Relaxed structures from a DFT study of these cases:
- MoCl5 adsorbed on α-cristobalite SiO2(101) with 4.9 NH2 per nm²
- the reaction N-H* + MoCl5 → N-MoCl4* + HCl on α-cristobalite SiO2(101) with 4.9 NH2 per nm²

They can include metastable forms and reference structures, such as a clean host or a free molecule. Learned potentials proposed many of the starting structures, and made any amorphous part.

A slab (H24N8O56Si32), relaxed in r2SCAN+rVV10 with the first 40 atoms held:
120
Lattice="12.8567 0 0 -2.0524 12.6918 0 0 0 27.5" pbc="T T F"
H 7.08 2.814 6
H 3.353 5.987 6
H -0.375 9.16 6
H 8.755 12.333 6
H 1.73 0.184 6.474
H 10.859 3.357 6.474
H 7.132 6.53 6.474
H 3.405 9.703 6.474
O 5.86 1.102 7.332
O 2.133 4.275 7.332
O 11.262 7.448 7.332
O 7.535 10.621 7.332
Si 6.589 2.542 7.355
Si 2.862 5.715 7.355
Si -0.866 8.888 7.355
Si 8.264 12.061 7.355
Si 2.254 0.295 7.843
O 9.267 0.518 7.773
Si 11.383 3.467 7.843
O 5.539 3.691 7.773
Si 7.656 6.64 7.843
O 1.812 6.864 7.773
Si 3.929 9.813 7.843
O 10.941 10.037 7.773
O 0 2.816 7.898
O 9.129 5.989 7.898
O 5.402 9.162 7.898
O 1.675 12.335 7.898
Si 5.232 0.017 8.345
O 2.383 1.84 8.29
Si 1.505 3.19 8.345
O 11.512 5.013 8.29
Si 10.634 6.363 8.345
O 7.785 8.186 8.29
Si 6.907 9.536 8.345
O 4.058 11.358 8.29
O 7.806 2.577 8.414
O 4.078 5.75 8.414
O 0.351 8.923 8.414
O 9.481 12.096 8.414
Si 9.103 1.719 8.852
O 10.408 2.673 8.865
Si 5.376 4.892 8.852
O 6.681 5.846 8.865
Si 1.649 8.065 8.852
O 2.954 9.019 8.865
Si 10.778 11.238 8.852
O -0.774 12.192 8.865
O 5.266 0.654 9.824
O 1.539 3.826 9.824
O 10.667 7 9.824
O 6.94 10.173 9.824
O 8.9 1.154 10.352
O 5.172 4.328 10.353
O 1.445 7.501 10.353
O 10.574 10.673 10.352
Si 4.661 0.426 11.296
O 0.154 2.182 11.329
Si 0.934 3.6 11.296
O 9.285 5.354 11.33
Si 10.063 6.773 11.297
O 5.559 8.527 11.33
Si 6.337 9.945 11.297
O 1.829 11.7 11.329
O 3.64 1.629 11.636
O -0.087 4.803 11.635
O 9.042 7.974 11.638
O 5.314 11.147 11.637
Si 9.463 1.327 11.859
Si 5.735 4.501 11.86
Si 2.008 7.674 11.86
Si -1.719 10.847 11.859
O 10.936 0.684 11.986
O 7.208 3.857 11.986
O 3.482 7.031 11.985
O -0.246 10.203 11.985
O 9.572 2.88 12.298
O 5.844 6.054 12.3
O 2.118 9.227 12.299
O -1.609 12.4 12.297
O 5.859 0.449 12.381
Si 12.457 1.089 12.387
O 2.131 3.622 12.381
Si 8.729 4.262 12.388
O 11.262 6.796 12.38
Si 5.002 7.435 12.388
O 7.534 9.969 12.381
Si 1.275 10.608 12.388
Si 3.437 2.753 12.792
Si -0.289 5.926 12.792
Si 8.84 9.1 12.793
Si 5.112 12.272 12.792
O 8.469 0.54 12.871
O 4.742 3.713 12.871
O 1.016 6.886 12.872
O 10.145 10.06 12.871
N -0.183 1.747 13.949
N 8.947 4.919 13.95
N 5.218 8.095 13.949
N 1.492 11.266 13.949
H -0.368 2.739 14.073
H 8.762 5.911 14.074
H 5.034 9.088 14.071
H 1.307 12.259 14.074
N 3.184 2.005 14.305
N -0.544 5.178 14.304
N 8.587 8.354 14.306
N 4.859 11.525 14.306
H 2.208 1.903 14.564
H 11.337 5.075 14.563
H 7.611 8.253 14.566
H 3.884 11.426 14.567
H 12.31 1.228 14.735
H 8.579 4.401 14.735
H 4.851 7.578 14.735
H 1.129 10.748 14.736
H 3.745 2.295 15.089
H 0.019 5.464 15.089
H 9.149 8.644 15.09
H 5.423 11.814 15.089

A slab (Cl4H23MoN8O56Si32, net moment 1 μB), relaxed in r2SCAN+rVV10 with the first 40 atoms held:
124
Lattice="12.8567 0 0 -2.0524 12.6918 0 0 0 27.5" pbc="T T F"
H 7.08 2.814 6
H 3.353 5.987 6
H -0.375 9.16 6
H 8.755 12.333 6
H 1.73 0.184 6.474
H 10.859 3.357 6.474
H 7.132 6.53 6.474
H 3.405 9.703 6.474
O 5.86 1.102 7.332
O 2.133 4.275 7.332
O 11.262 7.448 7.332
O 7.535 10.621 7.332
Si 6.589 2.542 7.355
Si 2.862 5.715 7.355
Si -0.866 8.888 7.355
Si 8.264 12.061 7.355
Si 2.254 0.295 7.843
O 9.267 0.518 7.773
Si 11.383 3.467 7.843
O 5.539 3.691 7.773
Si 7.656 6.64 7.843
O 1.812 6.864 7.773
Si 3.929 9.813 7.843
O 10.941 10.037 7.773
O 0 2.816 7.898
O 9.129 5.989 7.898
O 5.402 9.162 7.898
O 1.675 12.335 7.898
Si 5.232 0.017 8.345
O 2.383 1.84 8.29
Si 1.505 3.19 8.345
O 11.512 5.013 8.29
Si 10.634 6.363 8.345
O 7.785 8.186 8.29
Si 6.907 9.536 8.345
O 4.058 11.358 8.29
O 7.806 2.577 8.414
O 4.078 5.75 8.414
O 0.351 8.923 8.414
O 9.481 12.096 8.414
Si 9.103 1.719 8.849
Si 1.649 8.068 8.847
Si 10.777 11.236 8.849
O 10.407 2.676 8.866
Si 5.383 4.893 8.854
O 6.682 5.852 8.863
O 2.954 9.019 8.866
O -0.775 12.19 8.864
O 5.244 0.637 9.837
O 1.518 3.817 9.837
O 10.651 7.027 9.805
O 6.947 10.162 9.829
O 8.893 1.156 10.348
O 1.446 7.493 10.343
O 10.56 10.641 10.332
O 5.245 4.322 10.359
Si 4.661 0.406 11.324
O 0.184 2.108 11.314
Si 0.926 3.537 11.312
O 9.289 5.364 11.319
Si 10.023 6.806 11.262
Si 6.342 9.956 11.307
O 5.539 8.553 11.351
O 1.82 11.686 11.364
O 8.997 7.986 11.615
O 5.341 11.178 11.631
O 3.66 1.611 11.709
O -0.137 4.718 11.681
Si 9.475 1.316 11.848
Si 2.03 7.662 11.843
Si -1.702 10.805 11.828
Si 5.757 4.531 11.884
O -0.237 10.137 11.915
O 10.943 0.67 11.957
O 3.491 7.004 11.965
O 7.237 3.909 12.123
O -1.549 12.363 12.224
O 9.611 2.878 12.272
O 5.87 6.089 12.29
O 11.262 6.853 12.305
O 2.14 9.206 12.299
O 5.862 0.436 12.404
Si 12.468 1.014 12.386
O 2.113 3.618 12.405
Si 8.791 4.263 12.396
Si 4.995 7.449 12.404
O 7.53 9.973 12.405
Si 1.258 10.564 12.39
Si -0.312 5.964 12.681
Si 3.432 2.77 12.822
O 4.719 3.761 12.847
O 1.007 6.856 12.82
Si 8.838 9.1 12.8
O 10.158 10.036 12.847
Si 5.13 12.278 12.81
O 8.477 0.563 12.873
N 9.214 4.917 13.95
N 12.543 1.512 13.995
N 5.168 8.089 13.97
N 1.399 11.169 13.979
H 8.946 5.891 14.109
H 4.999 9.084 14.093
H 11.025 5.077 14.233
H 0.936 12.052 14.166
N 3.126 2.057 14.343
N -0.786 5.337 14.262
N 8.632 8.311 14.296
N 4.887 11.535 14.317
H 11.894 2.177 14.385
H 0.582 1.567 14.46
H 7.669 8.2 14.597
H 3.93 11.446 14.634
H 4.766 7.575 14.742
H 1.192 10.518 14.726
H 3.905 1.564 14.762
H 8.927 4.376 14.758
H 2.734 2.684 15.038
H 9.228 8.567 15.069
H 5.527 11.695 15.077
Cl 2.289 5.378 15.547
Mo 0.005 5.559 15.889
Cl 0.391 7.833 16.125
Cl 0.163 3.447 16.83
Cl 11.036 5.867 17.25

A slab (Cl4H23MoN8O56Si32, net moment 1 μB), relaxed in r2SCAN+rVV10 with the first 40 atoms held:
124
Lattice="12.8567 0 0 -2.0524 12.6918 0 0 0 27.5" pbc="T T F"
H 7.08 2.814 6
H 3.353 5.987 6
H -0.375 9.16 6
H 8.755 12.333 6
H 1.73 0.184 6.474
H 10.859 3.357 6.474
H 7.132 6.53 6.474
H 3.405 9.703 6.474
O 5.86 1.102 7.332
O 2.133 4.275 7.332
O 11.262 7.448 7.332
O 7.535 10.621 7.332
Si 6.589 2.542 7.355
Si 2.862 5.715 7.355
Si -0.866 8.888 7.355
Si 8.264 12.061 7.355
Si 2.254 0.294 7.843
O 9.266 0.518 7.774
Si 11.383 3.467 7.843
O 5.539 3.691 7.774
Si 7.656 6.64 7.843
O 1.812 6.864 7.774
Si 3.929 9.813 7.843
O 10.942 10.037 7.774
O 0 2.816 7.898
O 9.129 5.989 7.898
O 5.402 9.162 7.898
O 1.675 12.335 7.898
Si 5.232 0.017 8.345
O 2.383 1.84 8.29
Si 1.505 3.19 8.345
O 11.512 5.013 8.29
Si 10.634 6.363 8.345
O 7.785 8.186 8.29
Si 6.907 9.536 8.345
O 4.058 11.358 8.29
O 7.806 2.577 8.414
O 4.078 5.75 8.414
O 0.351 8.923 8.414
O 9.48 12.096 8.414
Si 5.375 4.896 8.843
Si 1.65 8.068 8.845
Si 9.104 1.72 8.853
O 10.405 2.679 8.867
O 6.687 5.84 8.868
O 2.955 9.02 8.864
Si 10.777 11.235 8.851
O -0.775 12.189 8.863
O 5.254 0.645 9.833
O 1.52 3.806 9.84
O 10.71 6.973 9.83
O 6.952 10.157 9.833
O 5.154 4.338 10.342
O 1.453 7.493 10.336
O 10.558 10.626 10.327
O 8.894 1.193 10.367
Si 4.66 0.411 11.315
O 0.169 2.123 11.335
Si 0.921 3.545 11.319
O 9.268 5.377 11.348
Si 10.078 6.793 11.287
O 5.551 8.536 11.345
Si 6.353 9.941 11.314
O 1.802 11.703 11.337
O 9.067 8.004 11.56
O 5.36 11.164 11.649
O 3.673 1.627 11.698
O -0.109 4.753 11.671
Si 2.029 7.682 11.835
Si -1.703 10.804 11.823
Si 9.464 1.331 11.876
Si 5.67 4.532 11.853
O -0.236 10.136 11.912
O 10.932 0.71 11.987
O 7.153 3.868 11.994
O 3.489 7.011 11.964
O -1.558 12.367 12.185
O 9.555 2.91 12.324
Si 8.673 4.24 12.294
O 5.857 6.072 12.303
O 2.161 9.233 12.264
O 5.858 0.418 12.399
Si 12.471 1.021 12.412
O 2.106 3.609 12.416
O 11.237 6.767 12.411
Si 4.99 7.451 12.407
O 7.539 9.931 12.415
Si 1.26 10.578 12.372
Si 3.412 2.753 12.838
Si -0.269 5.936 12.759
O 1.001 6.917 12.819
Si 8.862 9.071 12.78
O 10.162 10.035 12.85
Si 5.125 12.268 12.821
O 8.458 0.573 12.882
O 4.696 3.76 12.867
N 12.559 1.472 14.018
N 8.691 4.96 13.984
H 8.809 5.994 14.016
N 5.172 8.093 13.968
N 1.412 11.196 13.953
H 5.033 9.093 14.093
H 0.99 12.103 14.129
N 8.631 8.182 14.22
N 3.124 2.032 14.349
N -0.487 5.276 14.322
N 4.891 11.528 14.33
H 0.573 1.476 14.525
H 11.85 2.001 14.505
H 7.807 4.775 14.459
H 9.414 4.533 14.611
H 7.698 8.231 14.613
H 3.932 11.431 14.641
H 1.186 10.57 14.716
H 3.918 1.63 14.83
H 4.775 7.593 14.752
H 2.57 2.566 15.012
H 9.329 8.221 14.952
H 5.514 11.735 15.095
Cl 10.467 3.307 16.003
Mo -0.695 5.048 15.996
Cl 10.373 6.471 16.592
Cl 0.808 3.369 16.668
Cl 0.74 6.604 16.946
